Relaxed structures: P-3m1 La2O3(0001) on P63mc AlN(10-10)

7 cells of La2O3(0001) on 6 of AlN(10-10), with [1-540] along [0001]; the film is strained by +3.5% and −4.2% in the plane and +0.9% along its normal. The learned potential PET-MAD placed the film on the substrate, for up to three pairs of terminations. DFT then relaxed up to 6 Å on each side of the interface, with the rest of the substrate held and the rest of the film rigid, and the same atoms of each slab alone.

The interface (84 Al, 42 La, 84 N and 63 O atoms), relaxed in r2SCAN+rVV10:
273
Lattice="0 9.9436 0 -9.3047 -4.9718 0 0 0 50.4" pbc="T T F"
N -6.205 -1.884 7.366
N -6.205 3.088 7.366
N -3.103 3.088 7.366
N -0.002 3.088 7.366
N -3.103 8.06 7.366
N -0.002 8.06 7.366
Al -6.206 -0.134 7.562
Al -3.104 -0.134 7.562
Al -6.206 4.838 7.562
Al -3.104 4.838 7.562
Al -0.003 4.838 7.562
Al -0.003 9.81 7.562
Al -7.755 -2.468 8.132
Al -4.653 -2.468 8.132
Al -7.755 2.504 8.132
Al -4.653 2.504 8.132
Al -1.552 2.504 8.132
Al -1.552 7.476 8.132
N -7.756 0.605 8.195
N -4.655 0.605 8.195
N -1.553 0.605 8.195
N -7.756 5.576 8.195
N -4.655 5.576 8.195
N -1.553 5.576 8.195
N -7.755 -1.907 10.005
N -4.654 -1.907 10.005
Al -7.755 -0.022 10.041
Al -4.654 -0.023 10.041
Al -1.552 -0.022 10.041
N -7.755 3.065 10.005
N -4.654 3.065 10.005
N -1.552 3.065 10.005
Al -7.755 4.949 10.041
Al -4.654 4.949 10.041
Al -1.552 4.949 10.041
N -1.552 8.037 10.005
Al -6.204 -2.482 10.887
N -6.205 0.586 10.891
N -3.103 0.586 10.891
N -0.002 0.586 10.891
Al -6.204 2.49 10.887
Al -3.103 2.49 10.887
Al -0.001 2.49 10.887
N -6.205 5.558 10.891
N -3.103 5.558 10.891
N -0.002 5.558 10.891
Al -3.103 7.461 10.887
Al -0.001 7.461 10.887
N -6.203 -1.906 12.686
Al -6.203 -0.008 12.686
Al -3.102 -0.008 12.686
N -6.203 3.066 12.686
N -3.102 3.066 12.686
N 0 3.066 12.686
Al -6.203 4.963 12.686
Al -3.102 4.963 12.686
Al 0 4.963 12.686
N -3.102 8.038 12.686
N 0 8.038 12.686
Al 0 9.935 12.686
Al -7.754 -2.494 13.581
N -7.754 0.58 13.581
N -4.652 0.58 13.581
N -1.551 0.58 13.581
Al -7.754 2.478 13.581
Al -4.652 2.478 13.581
Al -1.551 2.478 13.581
N -7.754 5.552 13.581
N -4.652 5.552 13.581
N -1.551 5.552 13.581
Al -4.652 7.449 13.581
Al -1.551 7.449 13.581
N -7.754 -1.906 15.372
N -4.652 -1.906 15.372
Al -7.754 -0.008 15.372
Al -4.652 -0.008 15.372
Al -1.551 -0.008 15.372
N -7.754 3.066 15.372
N -4.652 3.066 15.372
N -1.551 3.066 15.372
Al -7.754 4.963 15.372
Al -4.652 4.963 15.372
Al -1.551 4.963 15.372
N -1.551 8.038 15.372
Al -6.203 -2.494 16.267
N -6.203 0.58 16.267
N -3.102 0.58 16.267
N 0 0.58 16.267
Al -6.203 2.477 16.267
Al -3.102 2.478 16.267
Al 0 2.478 16.267
N -6.203 5.552 16.267
N -3.102 5.552 16.267
N 0 5.552 16.267
Al -3.102 7.449 16.267
Al 0 7.449 16.267
N -6.203 -1.906 18.058
Al -6.203 -0.008 18.058
Al -3.102 -0.008 18.058
N -6.203 3.066 18.058
N -3.102 3.066 18.058
N 0 3.066 18.058
Al -6.203 4.963 18.058
Al -3.102 4.963 18.058
Al 0 4.963 18.058
N -3.102 8.038 18.058
N 0 8.038 18.058
Al 0 9.935 18.058
Al -7.754 -2.494 18.953
N -7.754 0.58 18.953
N -4.652 0.58 18.953
N -1.551 0.58 18.953
Al -7.754 2.478 18.953
Al -4.652 2.478 18.953
Al -1.551 2.478 18.953
N -7.754 5.552 18.953
N -4.652 5.552 18.953
N -1.551 5.552 18.953
Al -4.652 7.449 18.953
Al -1.551 7.449 18.953
Al -7.757 -0.016 20.733
N -7.755 3.075 20.718
N -4.627 3.079 20.724
N -1.578 8.052 20.732
N -7.756 -1.905 20.751
N -4.644 -1.914 20.764
Al -4.643 -0.015 20.755
Al -1.556 0.013 20.762
N -1.557 3.064 20.762
Al -7.746 4.982 20.754
Al -4.641 4.983 20.772
Al -1.572 4.961 20.757
Al -6.175 2.484 21.542
Al -0.029 7.462 21.545
N -9.293 -4.38 21.647
Al -6.202 -2.507 21.646
N -6.219 0.585 21.627
Al -0.002 2.48 21.649
N 0 5.565 21.626
N -3.108 0.579 21.661
Al -3.113 2.48 21.67
N -3.092 5.544 21.698
N -6.201 5.552 21.661
Al -3.093 7.439 21.686
N -9.284 3.092 23.319
N -6.199 3.092 23.309
N -6.214 -1.915 23.441
Al -6.215 -0.037 23.425
Al -0.04 4.993 23.419
Al -3.092 -0.025 23.491
N -3.164 3.069 23.485
N -0.023 3.096 23.463
Al -9.268 4.987 23.47
Al -6.192 4.988 23.509
N -3.047 8.019 23.506
Al -3.111 4.987 23.575
Al -7.739 2.351 23.833
Al -7.773 -2.546 24.305
N -4.684 0.546 24.285
N -1.528 0.556 24.299
Al -4.758 2.414 24.272
Al -1.608 2.4 24.265
Al -4.638 7.402 24.307
Al -1.414 7.459 24.327
N -7.763 0.634 24.385
N -7.745 5.526 24.419
N -4.671 5.56 24.407
N -1.51 5.58 24.419
O -5.332 2.694 25.945
O -7.718 -2.005 26.002
O -1.629 2.733 26.003
O -0.971 7.98 26.02
O -4.658 -2.098 26.066
La -0.098 4.492 26.434
La -5.346 0.071 26.588
La -1.131 0.443 26.789
La -6.39 6.226 26.918
La -7.552 2.721 27.109
La -2.741 6.882 27.109
O -3.361 0.735 27.369
La -3.558 3.156 27.397
O -1.95 4.88 27.823
O -8.564 1.022 28.149
O -8.109 4.704 28.111
O -4.708 5.25 28.274
O -5.816 1.854 28.477
O -6.499 -2.106 28.717
O -1.221 2.045 28.829
O -2.456 8.379 28.79
La -7.005 0.069 30.015
La -2.944 0.63 29.999
La -8.429 -3.474 30.065
La -1.656 4.189 30.126
La -4.515 7.135 30.139
La -5.775 3.615 30.181
La -0.503 7.764 30.165
O -3.578 2.921 30.539
O -4.856 -0.584 30.737
O -8.81 -1.27 30.764
O -0.836 -0.016 30.809
O -7.586 2.276 30.802
O -2.249 6.378 30.797
O -6.273 5.763 30.857
O -8.379 -3.57 32.576
O -7.05 -0.019 32.576
O -3.062 0.691 32.576
O -5.72 3.533 32.576
O -1.733 4.243 32.576
O -4.391 7.084 32.576
O -0.403 7.794 32.576
La -8.869 -1.365 33.239
La -4.881 -0.655 33.239
La -0.893 0.056 33.239
La -7.539 2.186 33.239
La -3.552 2.897 33.239
La -6.21 5.738 33.239
La -2.222 6.448 33.239
O -6.619 -2.124 34.753
O -9.277 0.717 34.753
O -5.289 1.427 34.753
O -1.302 2.137 34.753
O -7.948 4.268 34.753
O -3.96 4.978 34.753
O -2.631 8.53 34.753
La -8.357 -3.594 36.269
La -7.028 -0.043 36.269
La -3.04 0.667 36.269
La -5.699 3.508 36.269
La -1.711 4.218 36.269
La -4.369 7.06 36.269
La -0.382 7.77 36.269
O -8.847 -1.388 36.931
O -4.86 -0.678 36.931
O -0.872 0.032 36.931
O -7.518 2.163 36.931
O -3.53 2.873 36.931
O -6.189 5.714 36.931
O -2.201 6.425 36.931
O -8.348 -3.618 38.695
O -7.019 -0.066 38.695
O -3.031 0.644 38.695
O -5.69 3.485 38.695
O -1.702 4.195 38.695
O -4.361 7.036 38.695
O -0.373 7.747 38.695
La -8.839 -1.413 39.375
La -4.851 -0.702 39.375
La -0.863 0.008 39.375
La -7.51 2.139 39.375
La -3.522 2.849 39.375
La -6.18 5.69 39.375
La -2.193 6.4 39.375
O -6.552 -2.218 40.886
O -9.21 0.623 40.886
O -5.223 1.333 40.886
O -1.235 2.043 40.886
O -7.881 4.174 40.886
O -3.893 4.884 40.886
O -2.564 8.436 40.886
La -8.207 -3.803 42.457
La -6.878 -0.251 42.457
La -2.89 0.459 42.457
La -5.548 3.3 42.457
La -1.56 4.01 42.457
La -4.219 6.851 42.457
La -0.231 7.562 42.457
O -8.693 -1.599 43.081
O -4.705 -0.889 43.081
O -0.718 -0.179 43.081
O -7.364 1.952 43.081
O -3.376 2.662 43.081
O -6.035 5.503 43.081
O -2.047 6.214 43.081

The strained slab of P-3m1 La2O3(0001) alone (42 La and 63 O atoms), relaxed in r2SCAN+rVV10:
105
Lattice="0 9.9436 0 -9.3047 -4.9718 0 0 0 30.24" pbc="T T F"
O -3.254 0.955 6.85
O -1.925 4.512 6.841
O -0.595 8.067 6.85
O -8.572 -3.295 6.877
O -7.245 0.251 6.891
O -5.917 3.798 6.891
O -4.586 7.348 6.866
La -9.066 -1.101 7.483
La -5.062 -0.399 7.483
La -1.079 0.315 7.479
La -7.738 2.446 7.489
La -3.724 3.149 7.478
La -6.397 5.995 7.488
La -2.406 6.706 7.472
O -6.712 -1.963 9.034
O -2.746 -1.247 9.016
O -5.372 1.584 9.038
O -1.452 2.319 9.002
O -8.084 4.444 9.017
O -4.054 5.144 9.026
O -0.114 5.87 9.004
La -8.44 -3.465 10.531
La -7.107 0.085 10.528
La -3.134 0.801 10.528
La -5.779 3.635 10.527
La -1.806 4.354 10.53
La -4.457 7.19 10.528
La -0.475 7.904 10.53
O -8.93 -1.263 11.183
O -4.941 -0.556 11.201
O -0.954 0.162 11.192
O -7.6 2.286 11.183
O -3.614 2.999 11.204
O -6.271 5.833 11.192
O -2.284 6.552 11.201
O -8.428 -3.498 12.98
O -7.098 0.053 12.98
O -3.111 0.763 12.98
O -5.769 3.604 12.98
O -1.782 4.314 12.98
O -4.44 7.155 12.98
O -0.452 7.866 12.98
La -8.917 -1.293 13.644
La -4.93 -0.583 13.644
La -0.942 0.127 13.644
La -7.588 2.258 13.644
La -3.6 2.968 13.644
La -6.259 5.809 13.644
La -2.271 6.519 13.644
O -6.667 -2.053 15.157
O -2.68 -1.342 15.157
O -5.338 1.499 15.157
O -1.35 2.209 15.157
O -7.997 4.34 15.157
O -4.009 5.05 15.157
O -0.021 5.76 15.157
La -8.406 -3.523 16.673
La -7.077 0.029 16.673
La -3.089 0.739 16.673
La -5.747 3.58 16.673
La -1.76 4.29 16.673
La -4.418 7.131 16.673
La -0.43 7.841 16.673
O -8.896 -1.317 17.335
O -4.908 -0.606 17.335
O -0.921 0.104 17.335
O -7.567 2.235 17.335
O -3.579 2.945 17.335
O -6.238 5.786 17.335
O -2.25 6.496 17.335
O -8.397 -3.546 19.099
O -7.068 0.005 19.099
O -3.08 0.715 19.099
O -5.739 3.557 19.099
O -1.751 4.267 19.099
O -4.409 7.108 19.099
O -0.422 7.818 19.099
La -8.888 -1.341 19.779
La -4.9 -0.631 19.779
La -0.912 0.079 19.779
La -7.558 2.21 19.779
La -3.571 2.921 19.779
La -6.229 5.762 19.779
La -2.241 6.472 19.779
O -6.601 -2.147 21.29
O -9.259 0.694 21.29
O -5.271 1.405 21.29
O -1.284 2.115 21.29
O -7.93 4.246 21.29
O -3.942 4.956 21.29
O -2.613 8.507 21.29
La -8.255 -3.731 22.861
La -6.926 -0.18 22.861
La -2.938 0.53 22.861
La -5.597 3.372 22.861
La -1.609 4.082 22.861
La -4.268 6.923 22.861
La -0.28 7.633 22.861
O -8.742 -1.528 23.485
O -4.754 -0.818 23.485
O -0.766 -0.107 23.485
O -7.413 2.024 23.485
O -3.425 2.734 23.485
O -6.083 5.575 23.485
O -2.096 6.285 23.485
